Relaxed structures from a DFT study of an O vacancy in amorphous In-Zn oxide (In:Zn = 2:1)

They can include metastable forms and reference structures, such as a clean host or a free molecule. Learned potentials proposed many of the starting structures, and made any amorphous part.

A periodic cell (In48O95Zn24), relaxed in r2SCAN:
167
Lattice="13.0295 0 0 0 13.0295 0 0 0 13.0295" pbc="T T T"
In 9.033 6.308 0.121
O 0.465 11.81 0.088
O 0.269 2.321 0.16
O 9.473 2.572 0.288
O 11.002 5.353 0.284
O 6.865 6.267 0.506
O 0.404 6.742 0.612
In 2.233 2.249 0.796
Zn 1.716 5.272 0.766
O 10.161 7.996 0.836
In 7.67 1.628 0.851
O 3.215 6.603 0.947
O 8.112 9.784 1.04
In 12.352 10.351 0.993
In 12.473 0.59 1.136
O 4.338 1.948 1.09
Zn 2.123 11.895 1.098
O 5.366 10.26 1.154
In 6.502 8.33 1.261
Zn 4.814 0.034 1.358
In 1.762 8.262 1.44
In 10.751 3.711 1.573
O 6.824 12.732 1.612
In 6.963 4.535 1.658
In 11.707 6.818 1.798
O 1.56 0.584 1.948
O 11.434 11.911 1.937
O 2.303 3.981 2.043
O 8.952 5.031 2.139
O 12.769 8.82 2.289
O 2.282 10.269 2.272
O 11.533 1.994 2.43
O 6.782 2.534 2.54
Zn 9.279 8.973 2.516
Zn 4.744 2.852 2.739
O 5.326 4.795 2.92
O 11.8 4.991 2.931
In 3.872 6.371 2.886
O 7.817 7.734 2.986
O 5.074 8.103 3.039
In 4.394 10.301 2.995
O 4.221 12.434 3.06
O 8.941 0.44 3.328
O 2.058 7.343 3.39
In 7.565 11.805 3.441
O 10.541 7.644 3.471
Zn 10.463 11.934 3.53
Zn 2.665 0.436 3.616
O 9.232 10.477 3.921
O 3.396 2.245 4.008
Zn 2.251 3.798 3.957
In 9.086 6.132 3.975
Zn 1.676 10.744 4.12
In 10.512 1.694 4.185
O 6.215 10.401 4.227
In 7.374 1.803 4.42
In 12.189 8.586 4.381
In 6.563 8.28 4.61
O 8.961 3.038 4.72
O 3.557 5.436 4.779
O 1.484 12.535 4.849
O 3.555 10.465 4.942
In 12.119 4.676 4.958
O 11.318 12.932 4.964
In 5.549 4.937 5.128
O 7.228 6.159 5.13
O 6.9 12.945 5.171
In 1.733 6.478 5.28
O 12.698 6.747 5.311
O 0.749 9.54 5.3
O 5.902 2.935 5.474
O 1.203 4.373 5.468
Zn 5.179 11.747 5.525
O 11.557 2.808 5.64
Zn 0.013 0.523 5.651
Zn 4.175 1.961 5.736
O 10.22 5.51 5.672
Zn 9.293 9.775 5.886
O 11.105 9.12 6.129
O 4.1 0.14 6.285
O 7.813 8.532 6.288
In 3.118 9.159 6.42
Zn 2.414 12.333 6.615
In 9.646 3.402 6.694
O 4.995 8.26 6.747
O 1.133 1.662 6.757
Zn 10.659 12.509 6.797
In 11.303 6.991 7.032
O 2.33 7.337 7.091
O 9.404 1.049 7.156
O 5.53 5.44 7.247
In 12.9 10.117 7.244
O 9.176 11.252 7.209
In 7.579 12.791 7.222
In 7.635 6.286 7.319
O 12.556 12.237 7.335
Zn 6.475 9.433 7.391
O 5.882 11.298 7.401
O 3.876 2.778 7.529
In 1.845 3.552 7.457
O 7.917 4.208 7.51
O 2.019 10.54 7.465
In 6.007 3.379 7.809
O 12.691 5.352 7.847
O 6.383 1.329 7.963
O 9.519 6.757 8.081
Zn 4.35 0.831 8.184
In 4.144 6.69 8.16
O 12.635 8.217 8.176
In 0.667 0.778 8.597
Zn 0.973 6.623 8.603
O 2.64 5.229 8.738
O 2.585 12.918 8.692
In 11.513 3.874 8.775
Zn 10.183 1.03 8.938
O 11.94 1.772 9.21
O 7.084 9.598 9.223
Zn 2.081 10.939 9.347
In 9.034 10.814 9.401
O 7.636 12.408 9.392
O 1.275 2.905 9.458
O 6.991 6.531 9.598
In 5.681 11.375 9.592
O 0.215 10.509 9.726
O 6.12 3.226 9.945
O 4.179 7.8 9.926
O 10.566 12.298 9.876
O 10.055 9.142 10.012
O 5.001 0.348 10.083
In 6.958 1.309 10.126
In 9.246 7.022 10.079
In 12.218 8.685 10.246
O 9.074 1.902 10.36
O 3.616 10.947 10.425
In 2.71 4.065 10.54
O 0.877 7.266 10.478
O 0.918 0.314 10.743
In 6.299 8.312 10.67
O 11.614 3.914 10.918
O 11.18 6.966 10.925
In 3.098 0.148 10.986
In 6.711 4.856 11.026
Zn 2.551 8.02 10.966
In 12.415 11.861 11.147
In 12.88 2.189 11.181
O 8.766 5.13 11.361
Zn 9.724 3.417 11.508
O 6.035 10.53 11.496
In 9.545 0.197 11.597
O 4.546 4.846 11.573
O 3.154 2.249 11.713
O 8.232 7.89 11.745
In 12.584 5.736 11.777
O 8.91 11.234 11.828
O 1.355 4.675 11.979
O 7.452 0.481 12.143
O 11.697 9.943 12.099
O 11.487 0.512 12.201
In 9.639 9.36 12.293
Zn 4.857 2.921 12.424
In 4.137 10.188 12.417
O 5.263 8.157 12.489
Zn 4.513 6.433 12.59
O 2.378 9.063 12.584
O 6.669 3.4 12.876
O 3.63 12.299 12.923
In 7.146 11.385 13.022

A periodic cell (In48O95Zn24), relaxed in HSE06:
167
Lattice="13.0295 0 0 0 13.0295 0 0 0 13.0295" pbc="T T T"
In 7.15 11.378 0
O 0.295 2.286 0.126
In 9.041 6.32 0.092
O 0.456 11.799 0.096
O 9.447 2.611 0.308
O 10.986 5.355 0.281
O 6.933 6.282 0.536
O 0.395 6.744 0.61
In 7.657 1.647 0.832
In 2.234 2.231 0.802
Zn 1.699 5.267 0.772
O 10.16 7.996 0.813
O 3.213 6.589 0.958
O 8.099 9.762 1.015
In 12.336 10.356 0.994
In 12.469 0.594 1.127
O 4.335 1.946 1.093
Zn 2.115 11.882 1.102
In 6.509 8.324 1.246
O 5.354 10.239 1.157
Zn 4.811 0.025 1.354
In 1.757 8.254 1.452
In 10.723 3.733 1.592
O 6.832 12.727 1.605
In 6.984 4.545 1.665
In 11.7 6.82 1.778
O 1.552 0.58 1.943
O 11.455 11.917 1.946
O 2.27 3.956 2.036
O 8.956 5.015 2.188
O 12.77 8.825 2.273
O 2.294 10.252 2.279
O 11.508 2.001 2.398
O 6.8 2.533 2.536
Zn 9.284 8.981 2.493
Zn 4.759 2.857 2.736
O 5.343 4.803 2.912
O 11.813 5.004 2.917
In 3.895 6.385 2.883
O 7.844 7.735 2.979
O 5.106 8.097 3.045
In 4.396 10.297 2.995
O 4.201 12.415 3.045
O 8.947 0.443 3.343
O 2.076 7.332 3.389
O 10.553 7.642 3.441
In 7.564 11.832 3.448
Zn 10.455 11.958 3.522
Zn 2.664 0.439 3.608
O 9.22 10.494 3.896
O 3.408 2.244 4.007
Zn 2.261 3.794 3.959
In 9.093 6.152 3.978
Zn 1.7 10.724 4.136
In 10.534 1.706 4.175
O 6.218 10.421 4.209
In 7.395 1.811 4.415
In 12.184 8.558 4.371
In 6.616 8.311 4.562
O 8.984 3.004 4.758
O 3.577 5.444 4.759
In 12.122 4.698 4.945
O 1.503 12.526 4.853
O 3.573 10.4 4.955
O 11.316 12.949 4.963
In 5.558 4.944 5.129
O 7.218 6.184 5.132
O 6.915 12.962 5.177
In 1.749 6.469 5.274
O 12.72 6.743 5.311
O 0.693 9.564 5.277
O 5.915 2.946 5.446
O 1.224 4.378 5.489
Zn 5.195 11.73 5.542
Zn 0.024 0.497 5.65
O 11.584 2.832 5.589
Zn 4.221 1.936 5.719
O 10.228 5.541 5.652
Zn 9.286 9.783 5.877
O 11.08 9.087 6.098
O 4.112 0.124 6.285
O 7.775 8.573 6.262
In 3.139 9.158 6.481
Zn 2.416 12.339 6.623
In 9.669 3.397 6.713
O 1.133 1.644 6.774
Zn 10.654 12.514 6.792
O 4.954 8.271 6.92
In 11.281 7 7.032
O 2.323 7.328 7.079
O 9.41 1.03 7.183
O 5.514 5.434 7.249
In 12.891 10.113 7.201
O 9.172 11.248 7.215
In 7.586 12.795 7.231
In 7.614 6.26 7.318
O 12.55 12.213 7.336
Zn 6.473 9.435 7.421
O 5.899 11.31 7.423
O 3.902 2.763 7.51
In 1.888 3.512 7.454
O 7.901 4.202 7.458
O 2 10.533 7.462
In 6.019 3.371 7.803
O 12.612 5.412 7.888
O 6.396 1.329 7.968
O 9.474 6.8 8.063
Zn 4.361 0.819 8.181
In 4.128 6.669 8.196
O 12.598 8.263 8.164
In 0.668 0.773 8.605
Zn 0.948 6.635 8.584
O 2.633 5.202 8.731
O 2.58 12.916 8.692
In 11.485 3.875 8.769
Zn 10.193 1.042 8.96
O 11.96 1.767 9.225
O 7.071 9.604 9.258
Zn 2.07 10.955 9.347
O 1.3 2.891 9.447
In 9.038 10.823 9.395
O 7.638 12.405 9.401
O 6.977 6.52 9.605
In 5.689 11.377 9.614
O 0.224 10.509 9.784
O 6.16 3.223 9.931
O 10.561 12.292 9.889
O 4.159 7.727 9.989
O 10.047 9.157 10.009
O 5.002 0.345 10.083
In 6.965 1.303 10.124
In 9.245 7.027 10.062
In 12.201 8.701 10.233
O 9.075 1.89 10.382
O 3.621 10.942 10.421
In 2.689 4.063 10.545
O 0.847 7.285 10.455
O 0.926 0.306 10.742
In 6.297 8.293 10.669
O 11.623 3.913 10.907
O 11.17 6.977 10.915
In 3.104 0.148 10.988
In 6.711 4.848 11.016
Zn 2.508 8.028 10.978
In 12.879 2.181 11.168
In 12.418 11.861 11.166
O 8.758 5.133 11.348
Zn 9.725 3.42 11.517
O 6.026 10.546 11.518
In 9.542 0.18 11.593
O 4.546 4.843 11.556
O 3.149 2.251 11.716
O 8.243 7.888 11.715
In 12.567 5.745 11.764
O 8.908 11.237 11.852
O 1.347 4.713 11.964
O 7.459 0.49 12.146
O 11.676 9.95 12.113
O 11.475 0.5 12.207
In 9.633 9.358 12.274
Zn 4.84 2.945 12.438
In 4.142 10.189 12.418
Zn 4.455 6.451 12.546
O 5.291 8.139 12.488
O 2.408 9.047 12.611
O 6.655 3.424 12.89
O 3.618 12.291 12.916

A periodic cell (In48O95Zn24), relaxed in r2SCAN:
167
Lattice="13.0295 0 0 0 13.0295 0 0 0 13.0295" pbc="T T T"
In 7.185 11.388 -0.001
In 9.082 6.268 0.078
O 0.418 11.805 0.127
O 0.192 2.25 0.253
O 9.432 2.694 0.274
O 11.01 5.323 0.317
O 6.954 6.182 0.358
O 0.406 6.746 0.587
Zn 1.76 5.307 0.75
In 7.697 1.618 0.757
In 2.181 2.226 0.802
O 3.222 6.67 0.821
O 10.193 7.971 0.787
O 8.139 9.745 0.964
In 12.322 10.32 1.015
O 4.292 1.907 1.067
Zn 2.101 11.857 1.104
In 12.429 0.522 1.25
In 6.512 8.294 1.211
O 5.389 10.3 1.173
Zn 4.832 0 1.374
In 1.75 8.273 1.483
In 10.725 3.682 1.627
In 6.98 4.493 1.581
O 6.882 12.738 1.617
In 11.732 6.817 1.798
O 1.556 0.546 1.981
O 2.317 3.983 2
O 8.947 5.018 2.102
O 11.438 11.84 2.055
O 12.764 8.794 2.303
O 2.31 10.27 2.335
Zn 9.31 8.997 2.439
O 11.498 1.967 2.506
O 6.806 2.493 2.474
Zn 4.773 2.816 2.701
O 5.353 4.768 2.831
In 3.9 6.334 2.752
O 7.861 7.713 2.83
O 11.755 5.014 2.957
O 5.093 8.086 2.993
In 4.407 10.298 3.023
O 4.274 12.433 3.107
O 2.04 7.2 3.271
O 10.511 7.659 3.432
O 9.011 0.416 3.46
In 7.593 11.84 3.466
Zn 2.7 0.445 3.612
Zn 10.49 11.927 3.676
Zn 2.348 3.891 3.929
In 9.11 6.104 3.887
O 9.227 10.438 3.935
O 3.411 2.262 3.995
O 6.252 10.403 4.209
Zn 1.736 10.713 4.173
In 10.58 1.716 4.336
In 7.444 1.813 4.374
In 6.675 8.314 4.424
In 12.09 8.608 4.4
O 9.004 3.127 4.56
O 3.605 5.424 4.668
O 1.624 12.511 4.901
In 12.225 4.789 4.963
O 7.203 6.22 4.973
O 3.625 10.323 5.039
In 5.571 4.923 5.068
O 11.371 12.948 5.071
O 0.458 9.812 5.229
O 6.886 12.971 5.174
In 1.88 6.665 5.325
O 12.769 6.822 5.316
O 5.923 2.915 5.387
O 1.294 4.489 5.456
O 10.234 5.643 5.626
Zn 5.213 11.709 5.55
Zn 0.115 0.372 5.687
Zn 4.273 1.882 5.672
O 11.53 3.005 5.716
Zn 9.238 9.767 5.915
O 11.001 9.029 6.209
O 4.136 0.11 6.317
O 7.646 8.546 6.27
In 3.077 8.86 6.425
In 9.616 3.725 6.506
Zn 2.535 12.146 6.639
O 1.052 1.687 6.774
Zn 10.699 12.56 6.997
O 9.405 1.035 7.061
O 7.772 4.342 7.144
In 11.267 7.021 7.05
O 5.468 5.513 7.174
In 7.533 6.403 7.16
O 9.181 11.242 7.204
In 7.616 12.83 7.226
In 1.971 3.54 7.276
In 12.914 10.104 7.267
O 2.052 10.382 7.446
O 5.938 11.342 7.434
O 12.601 12.201 7.398
O 3.925 2.773 7.48
O 4.788 8.35 7.495
Zn 6.387 9.451 7.459
In 6.029 3.428 7.769
O 12.638 5.441 7.799
O 6.401 1.371 7.966
O 9.37 6.86 8.019
Zn 4.366 0.827 8.179
O 12.746 8.172 8.153
O 10.171 3.707 8.468
In 0.654 0.738 8.602
Zn 10.004 1.755 8.74
O 2.643 5.408 8.655
Zn 0.952 6.555 8.679
In 4.456 6.62 8.664
O 2.573 12.875 8.679
In 12.14 3.795 8.929
O 1.201 3.116 9.236
O 7.151 9.608 9.249
O 11.927 1.654 9.302
In 9.076 10.753 9.342
Zn 2.162 10.854 9.31
O 7.703 12.447 9.414
In 5.746 11.419 9.614
O 6.491 6.539 9.673
O 0.317 10.399 9.776
O 6.202 3.321 9.883
O 10.69 12.09 9.851
In 9.316 6.911 10.03
O 10.101 9.058 9.956
O 4.991 0.375 10.076
In 6.924 1.363 10.132
In 12.193 8.63 10.228
O 9.027 1.898 10.413
O 3.904 7.618 10.417
O 3.654 10.96 10.442
In 2.632 4.082 10.501
O 0.761 7.182 10.53
O 0.898 0.297 10.756
In 6.41 8.404 10.781
O 11.18 6.867 10.907
In 3.086 0.113 10.993
O 11.684 3.821 11.033
In 12.427 11.76 11.143
In 6.63 4.894 11.155
Zn 2.221 8.154 11.153
In 9.527 0.069 11.327
O 8.739 5.146 11.261
In 12.611 1.929 11.36
Zn 9.722 3.455 11.431
O 4.433 4.798 11.536
O 6.049 10.542 11.504
O 8.29 7.837 11.649
O 3.069 2.225 11.657
O 8.882 11.149 11.748
In 12.565 5.672 11.849
O 1.357 4.651 11.998
O 7.457 0.427 12.103
O 11.726 9.866 12.109
Zn 4.221 6.612 12.197
In 9.666 9.319 12.242
O 11.378 0.387 12.268
Zn 4.749 2.919 12.419
In 4.157 10.189 12.44
O 5.308 8.181 12.541
O 2.289 9.24 12.694
O 6.595 3.345 12.814
O 3.615 12.287 12.942

A periodic cell (In48O95Zn24), relaxed in HSE06:
167
Lattice="13.0295 0 0 0 13.0295 0 0 0 13.0295" pbc="T T T"
In 7.187 11.387 0.003
In 9.074 6.283 0.066
O 0.412 11.801 0.13
O 0.22 2.216 0.225
O 9.407 2.717 0.29
O 10.985 5.33 0.309
O 6.987 6.221 0.422
O 0.397 6.741 0.59
In 7.679 1.636 0.744
Zn 1.756 5.3 0.748
In 2.184 2.207 0.808
O 3.228 6.652 0.828
O 10.178 7.975 0.778
O 8.12 9.736 0.953
In 12.323 10.328 1.019
O 4.289 1.909 1.06
Zn 2.098 11.847 1.106
In 12.431 0.528 1.241
In 6.509 8.303 1.222
O 5.372 10.292 1.177
Zn 4.828 13.023 1.363
In 1.75 8.262 1.489
In 10.698 3.705 1.635
In 6.989 4.508 1.593
O 6.886 12.734 1.607
In 11.721 6.825 1.774
O 1.55 0.542 1.981
O 2.295 3.958 1.992
O 8.944 5.015 2.141
O 11.46 11.85 2.055
O 12.764 8.796 2.287
O 2.313 10.259 2.344
Zn 9.303 9.011 2.435
O 11.479 1.979 2.472
O 6.815 2.494 2.469
Zn 4.775 2.823 2.692
O 5.357 4.772 2.827
In 3.917 6.346 2.751
O 11.778 5.025 2.927
O 7.863 7.744 2.863
O 5.104 8.086 2.998
In 4.402 10.306 3.022
O 4.258 12.426 3.089
O 2.057 7.194 3.267
O 10.525 7.658 3.407
O 9.006 0.41 3.455
In 7.587 11.85 3.467
Zn 2.697 0.445 3.611
Zn 10.481 11.942 3.658
Zn 2.359 3.889 3.925
In 9.099 6.149 3.881
O 9.216 10.455 3.926
O 3.422 2.259 3.999
O 6.249 10.414 4.2
Zn 1.745 10.701 4.187
In 10.59 1.718 4.306
In 7.446 1.807 4.365
In 6.663 8.331 4.429
In 12.096 8.576 4.391
O 9.009 3.08 4.581
O 3.617 5.428 4.655
In 12.232 4.804 4.925
O 1.633 12.505 4.91
O 7.191 6.221 4.962
O 3.634 10.298 5.042
In 5.567 4.925 5.075
O 11.368 12.966 5.061
O 0.42 9.821 5.206
O 6.902 12.976 5.177
In 1.893 6.66 5.316
O 12.783 6.808 5.314
O 5.939 2.927 5.375
O 1.304 4.488 5.467
O 10.228 5.658 5.604
Zn 5.226 11.695 5.568
Zn 0.117 0.355 5.686
Zn 4.303 1.874 5.667
O 11.535 3.031 5.657
Zn 9.231 9.754 5.913
O 10.982 8.983 6.172
O 4.151 0.104 6.32
O 7.619 8.536 6.27
In 3.084 8.85 6.435
In 9.638 3.739 6.48
Zn 2.544 12.148 6.646
O 1.029 1.677 6.795
Zn 10.69 12.54 6.974
O 9.404 0.994 7.093
O 7.794 4.334 7.132
In 7.555 6.384 7.121
In 11.263 7.019 7.053
O 5.498 5.515 7.189
In 12.929 10.09 7.235
O 9.176 11.217 7.216
In 7.62 12.82 7.233
In 1.98 3.512 7.269
O 2.05 10.367 7.442
O 12.593 12.169 7.397
O 3.938 2.779 7.462
O 4.769 8.341 7.521
Zn 6.378 9.433 7.492
O 5.951 11.334 7.452
In 6.056 3.422 7.76
O 12.604 5.474 7.844
O 6.415 1.369 7.963
O 9.359 6.851 8.026
O 12.717 8.207 8.149
Zn 4.373 0.832 8.176
O 10.205 3.682 8.423
In 0.64 0.712 8.601
Zn 10.015 1.753 8.744
O 2.658 5.418 8.669
Zn 0.95 6.554 8.696
In 4.462 6.617 8.688
O 2.562 12.876 8.67
In 12.147 3.799 8.939
O 1.204 3.152 9.216
O 11.947 1.657 9.31
O 7.143 9.609 9.278
In 9.078 10.758 9.348
Zn 2.158 10.865 9.306
O 7.699 12.437 9.42
In 5.748 11.418 9.63
O 6.449 6.537 9.728
O 0.336 10.392 9.837
O 6.234 3.306 9.866
O 10.687 12.077 9.883
In 9.328 6.917 10.031
O 10.097 9.07 9.963
O 4.993 0.373 10.068
In 6.935 1.35 10.121
In 12.182 8.645 10.223
O 9.034 1.887 10.419
O 3.872 7.608 10.432
O 3.658 10.971 10.442
In 2.618 4.093 10.502
O 0.735 7.208 10.527
O 0.9 0.29 10.746
In 6.426 8.403 10.804
O 11.178 6.878 10.907
In 3.091 0.117 10.992
O 11.687 3.816 11.033
In 6.626 4.874 11.131
Zn 2.199 8.165 11.162
In 12.43 11.756 11.159
In 9.531 0.066 11.337
O 8.723 5.154 11.26
In 12.607 1.917 11.354
Zn 9.714 3.457 11.444
O 4.432 4.791 11.521
O 6.045 10.554 11.519
O 3.061 2.227 11.648
O 8.306 7.839 11.635
In 12.552 5.682 11.848
O 8.883 11.16 11.778
O 1.346 4.684 11.979
O 7.462 0.443 12.104
O 11.708 9.876 12.13
Zn 4.221 6.617 12.192
In 9.662 9.325 12.239
O 11.377 0.393 12.269
Zn 4.731 2.944 12.426
In 4.16 10.19 12.439
O 5.324 8.181 12.543
O 2.313 9.228 12.72
O 6.584 3.383 12.828
O 3.604 12.284 12.933

A periodic cell (In48O95Zn24), relaxed in r2SCAN:
167
Lattice="13.0295 0 0 0 13.0295 0 0 0 13.0295" pbc="T T T"
In 9.008 6.284 0.122
O 0.262 2.365 0.185
O 9.444 2.675 0.323
O 10.981 5.345 0.314
O 6.841 6.246 0.487
O 0.205 11.845 0.457
O 0.398 6.741 0.609
In 2.248 2.295 0.735
In 7.695 1.613 0.791
Zn 1.753 5.329 0.795
O 10.108 7.953 0.843
O 3.22 6.674 0.928
O 4.33 1.953 1.028
O 8.103 9.795 1.041
O 5.365 10.292 1.136
Zn 2.036 11.877 1.121
In 12.522 0.705 1.218
In 6.5 8.341 1.235
Zn 4.796 0.031 1.339
In 1.691 8.336 1.417
In 11.857 10.517 1.369
In 10.701 3.721 1.647
In 6.95 4.505 1.628
O 6.817 12.752 1.6
In 11.699 6.836 1.786
O 1.59 0.648 1.944
O 2.353 3.997 2.022
O 8.919 5.051 2.152
O 12.763 8.823 2.29
O 2.314 10.278 2.289
O 11.519 1.97 2.5
O 6.764 2.501 2.489
Zn 9.29 8.999 2.504
Zn 4.716 2.865 2.688
O 5.32 4.797 2.898
O 11.846 4.987 2.908
In 3.877 6.409 2.86
O 7.813 7.774 2.948
O 5.079 8.136 3.024
In 4.406 10.327 2.983
O 4.24 12.46 3.066
O 9.132 0.254 3.19
O 2.043 7.341 3.366
In 7.615 11.806 3.415
Zn 10.567 11.8 3.367
O 10.54 7.648 3.464
Zn 2.671 0.437 3.6
Zn 2.29 3.826 3.933
In 9.038 6.206 3.936
O 3.396 2.244 3.993
O 9.223 10.445 3.952
Zn 1.712 10.708 4.133
O 6.225 10.442 4.214
In 10.497 1.568 4.268
In 7.315 1.832 4.393
In 12.223 8.562 4.357
O 8.964 2.993 4.532
In 6.575 8.335 4.571
O 3.555 5.447 4.745
O 1.522 12.504 4.841
In 12.15 4.68 4.926
O 11.36 12.794 4.919
O 3.591 10.451 4.955
In 5.554 4.955 5.117
O 7.173 6.241 5.078
O 6.955 12.972 5.134
In 1.749 6.49 5.266
O 12.713 6.731 5.308
O 0.799 9.492 5.313
O 5.853 2.935 5.419
O 1.23 4.345 5.463
Zn 5.209 11.743 5.521
Zn 0.018 0.402 5.65
O 11.488 2.862 5.635
O 10.216 5.561 5.594
Zn 4.202 1.897 5.692
Zn 9.313 9.771 5.871
O 11.129 9.094 6.102
O 4.112 0.108 6.316
O 7.792 8.554 6.274
In 9.58 3.644 6.462
In 3.114 9.183 6.454
Zn 2.399 12.364 6.652
O 1.086 1.551 6.8
O 4.975 8.302 6.849
Zn 10.674 12.492 6.88
O 9.422 0.99 7.027
In 11.282 6.999 7.037
O 7.752 4.296 7.138
O 2.324 7.346 7.089
O 5.45 5.458 7.226
In 12.901 10.064 7.208
O 9.201 11.2 7.236
In 7.633 12.79 7.222
In 7.557 6.371 7.305
In 1.924 3.46 7.363
Zn 6.486 9.46 7.4
O 5.937 11.335 7.403
O 12.558 12.16 7.351
O 3.898 2.718 7.503
O 2.002 10.567 7.498
In 5.998 3.392 7.774
O 12.678 5.433 7.789
O 6.422 1.341 7.949
O 9.461 6.846 8.031
Zn 4.379 0.804 8.192
In 4.128 6.706 8.195
O 12.625 8.231 8.194
O 10.178 3.66 8.406
Zn 0.993 6.656 8.563
In 0.565 0.656 8.655
Zn 9.993 1.72 8.725
O 2.65 5.194 8.694
O 2.546 12.958 8.762
In 12.115 3.827 8.946
O 7.124 9.602 9.226
O 11.885 1.634 9.309
O 1.123 3.027 9.325
In 9.105 10.757 9.392
Zn 2.082 10.885 9.398
O 7.715 12.422 9.407
O 6.973 6.526 9.563
In 5.748 11.385 9.604
O 6.153 3.255 9.891
O 0.292 10.419 9.928
O 4.176 7.792 9.968
O 10.711 12.083 9.963
O 5.013 0.35 10.073
In 6.945 1.322 10.125
In 9.279 6.955 10.061
O 10.108 9.073 10.066
In 12.248 8.622 10.293
O 9.035 1.908 10.415
O 3.656 10.964 10.409
In 2.648 4.087 10.507
O 0.912 7.213 10.459
In 6.322 8.314 10.668
O 0.864 0.233 10.858
O 11.231 6.856 10.868
In 3.087 0.133 10.97
O 11.677 3.831 11.041
In 6.699 4.87 11.02
Zn 2.536 8.024 10.993
In 12.637 1.948 11.318
O 8.758 5.133 11.346
In 12.385 11.717 11.332
In 9.537 0.097 11.381
Zn 9.733 3.442 11.494
O 4.537 4.85 11.544
O 6.039 10.528 11.496
O 3.134 2.261 11.624
O 8.233 7.856 11.717
O 8.875 11.177 11.8
In 12.588 5.672 11.855
O 1.413 4.698 12.02
O 7.456 0.453 12.109
O 11.378 0.463 12.345
In 9.639 9.327 12.292
O 11.687 9.912 12.349
Zn 4.84 2.936 12.366
In 4.138 10.198 12.408
O 5.272 8.165 12.483
Zn 4.503 6.441 12.563
O 2.364 9.111 12.571
O 6.657 3.385 12.829
O 3.535 12.295 12.932
In 7.153 11.396 13.017

A periodic cell (In48O95Zn24), relaxed in HSE06:
167
Lattice="13.0295 0 0 0 13.0295 0 0 0 13.0295" pbc="T T T"
In 9.014 6.295 0.097
O 0.298 2.341 0.153
O 9.424 2.688 0.332
O 10.965 5.341 0.305
O 6.903 6.265 0.513
O 0.188 11.86 0.483
O 0.389 6.732 0.606
In 2.26 2.27 0.744
In 7.671 1.634 0.769
Zn 1.746 5.316 0.785
O 10.106 7.947 0.824
O 3.222 6.652 0.927
O 4.337 1.946 1.021
O 8.094 9.777 1.016
O 5.353 10.277 1.142
Zn 2.027 11.865 1.132
In 12.53 0.723 1.208
In 6.507 8.338 1.225
Zn 4.794 0.014 1.338
In 1.688 8.32 1.428
In 11.857 10.521 1.388
In 6.965 4.519 1.627
O 6.829 12.746 1.594
In 10.674 3.732 1.652
In 11.689 6.834 1.763
O 1.588 0.649 1.95
O 2.334 3.972 2.008
O 8.921 5.032 2.182
O 12.765 8.81 2.28
O 2.321 10.26 2.296
O 11.496 1.969 2.471
O 6.783 2.502 2.485
Zn 9.296 9.007 2.488
Zn 4.737 2.862 2.68
In 3.9 6.415 2.847
O 5.334 4.8 2.886
O 11.841 4.989 2.891
O 7.835 7.773 2.94
O 5.107 8.126 3.028
In 4.406 10.313 2.986
O 4.226 12.434 3.056
O 9.112 0.268 3.241
O 2.065 7.324 3.359
O 10.546 7.635 3.438
In 7.603 11.824 3.429
Zn 10.543 11.804 3.393
Zn 2.677 0.437 3.603
Zn 2.317 3.821 3.928
In 9.045 6.212 3.927
O 3.421 2.239 3.993
O 9.188 10.447 3.954
Zn 1.737 10.687 4.149
O 6.222 10.447 4.205
In 10.516 1.582 4.26
In 12.215 8.531 4.339
In 7.34 1.826 4.381
In 6.626 8.354 4.53
O 8.976 2.972 4.558
O 3.576 5.449 4.721
O 1.542 12.489 4.847
In 12.16 4.699 4.901
O 11.358 12.816 4.926
O 3.607 10.386 4.971
In 5.564 4.96 5.114
O 7.174 6.25 5.07
O 6.949 12.984 5.142
In 1.769 6.482 5.254
O 12.734 6.722 5.302
O 0.75 9.502 5.284
O 5.885 2.948 5.401
O 1.248 4.346 5.466
Zn 5.211 11.726 5.538
O 11.493 2.897 5.602
O 10.223 5.58 5.578
Zn 0.032 0.368 5.651
Zn 4.254 1.884 5.683
Zn 9.299 9.765 5.881
O 11.107 9.059 6.072
O 4.117 0.1 6.319
O 7.75 8.558 6.274
In 9.595 3.677 6.448
In 3.136 9.18 6.516
Zn 2.401 12.371 6.666
O 1.082 1.534 6.812
Zn 10.664 12.486 6.881
In 11.272 7.006 7.032
O 4.937 8.318 7.024
O 9.413 0.963 7.055
O 7.765 4.309 7.134
O 2.328 7.332 7.071
In 12.889 10.059 7.146
O 5.452 5.459 7.223
In 7.63 12.79 7.232
In 1.946 3.435 7.35
In 7.546 6.37 7.303
O 9.194 11.186 7.252
Zn 6.483 9.463 7.437
O 5.946 11.343 7.423
O 12.55 12.135 7.356
O 3.917 2.719 7.482
O 1.981 10.557 7.495
In 6.021 3.393 7.763
O 12.635 5.466 7.818
O 6.429 1.347 7.95
O 9.446 6.856 8.026
Zn 4.387 0.809 8.19
In 4.125 6.681 8.237
O 12.601 8.271 8.172
O 10.204 3.647 8.373
Zn 0.984 6.667 8.54
In 0.558 0.654 8.657
Zn 9.997 1.726 8.729
O 2.66 5.173 8.691
O 2.532 12.957 8.768
In 12.121 3.83 8.944
O 11.897 1.637 9.312
O 1.121 3.044 9.289
O 7.114 9.615 9.265
In 9.105 10.772 9.403
Zn 2.061 10.902 9.397
O 7.707 12.421 9.412
O 6.963 6.527 9.564
In 5.75 11.392 9.625
O 6.192 3.255 9.873
O 4.159 7.717 10.038
O 0.312 10.405 10.024
O 10.705 12.083 9.991
O 5.009 0.352 10.07
In 6.95 1.318 10.118
In 9.285 6.969 10.051
O 10.109 9.092 10.064
In 12.236 8.632 10.262
O 9.037 1.899 10.421
O 0.888 7.236 10.424
O 3.652 10.963 10.407
In 2.626 4.082 10.501
In 6.324 8.303 10.671
O 0.857 0.231 10.851
O 11.226 6.875 10.868
In 3.086 0.131 10.969
O 11.685 3.829 11.032
In 6.701 4.868 11.001
Zn 2.49 8.04 11.001
In 12.622 1.936 11.313
O 8.75 5.141 11.332
In 9.535 0.099 11.392
In 12.376 11.718 11.356
Zn 9.727 3.447 11.497
O 4.545 4.85 11.525
O 6.024 10.554 11.517
O 3.126 2.267 11.618
O 8.249 7.862 11.689
In 12.57 5.682 11.847
O 8.87 11.19 11.817
O 1.403 4.743 11.987
O 7.457 0.466 12.109
O 11.372 0.475 12.348
In 9.633 9.335 12.287
Zn 4.825 2.963 12.37
O 11.649 9.95 12.385
In 4.14 10.202 12.412
Zn 4.45 6.47 12.505
O 5.303 8.158 12.485
O 2.393 9.095 12.603
O 6.647 3.409 12.839
O 3.518 12.291 12.926
In 7.157 11.392 13.023
